Relaxed crystal structures

Sr2PCl (R-3m), relaxed in r2SCAN+rVV10:
{"group": "R-3m", "cell": {"a": 4.409, "c": 21.04}, "sites": [["Sr", "6c", 0, 0, 0.2596], ["P", "3a", 0, 0, 0], ["Cl", "3b", 0, 0, 0.5]]}

TlInBr2 (R-3m), relaxed in r2SCAN+rVV10:
{"group": "R-3m", "cell": {"a": 4.656, "c": 22.734}, "sites": [["Br", "6c", 0, 0, 0.2508], ["In", "3a", 0, 0, 0], ["Tl", "3b", 0, 0, 0.5]]}

Ra2PI (R-3m), relaxed in r2SCAN+rVV10:
{"group": "R-3m", "cell": {"a": 4.858, "c": 25.565}, "sites": [["Ra", "6c", 0, 0, 0.2663], ["P", "3a", 0, 0, 0], ["I", "3b", 0, 0, 0.5]]}

Mg2PI (R-3m), relaxed in r2SCAN+rVV10:
{"group": "R-3m", "cell": {"a": 3.986, "c": 20.449}, "sites": [["Mg", "6c", 0, 0, 0.2758], ["P", "3a", 0, 0, 0], ["I", "3b", 0, 0, 0.5]]}

Ba2PBr (P63/mmc), relaxed in r2SCAN+rVV10:
{"group": "P6_3/mmc", "cell": {"a": 4.641, "c": 15.896}, "sites": [["Ba", "4f", "1/3", "2/3", 0.1062], ["P", "2a", 0, 0, 0], ["Br", "2d", "1/3", "2/3", 0.75]]}

Ba2PBr (Fd-3m), relaxed in r2SCAN+rVV10:
{"group": "Fd-3m", "origin": 2, "cell": {"a": 13.298}, "sites": [["Ba", "32e", 0.2612, 0.2612, 0.2612], ["P", "16d", 0.5, 0.5, 0.5], ["Br", "16c", 0, 0, 0]]}
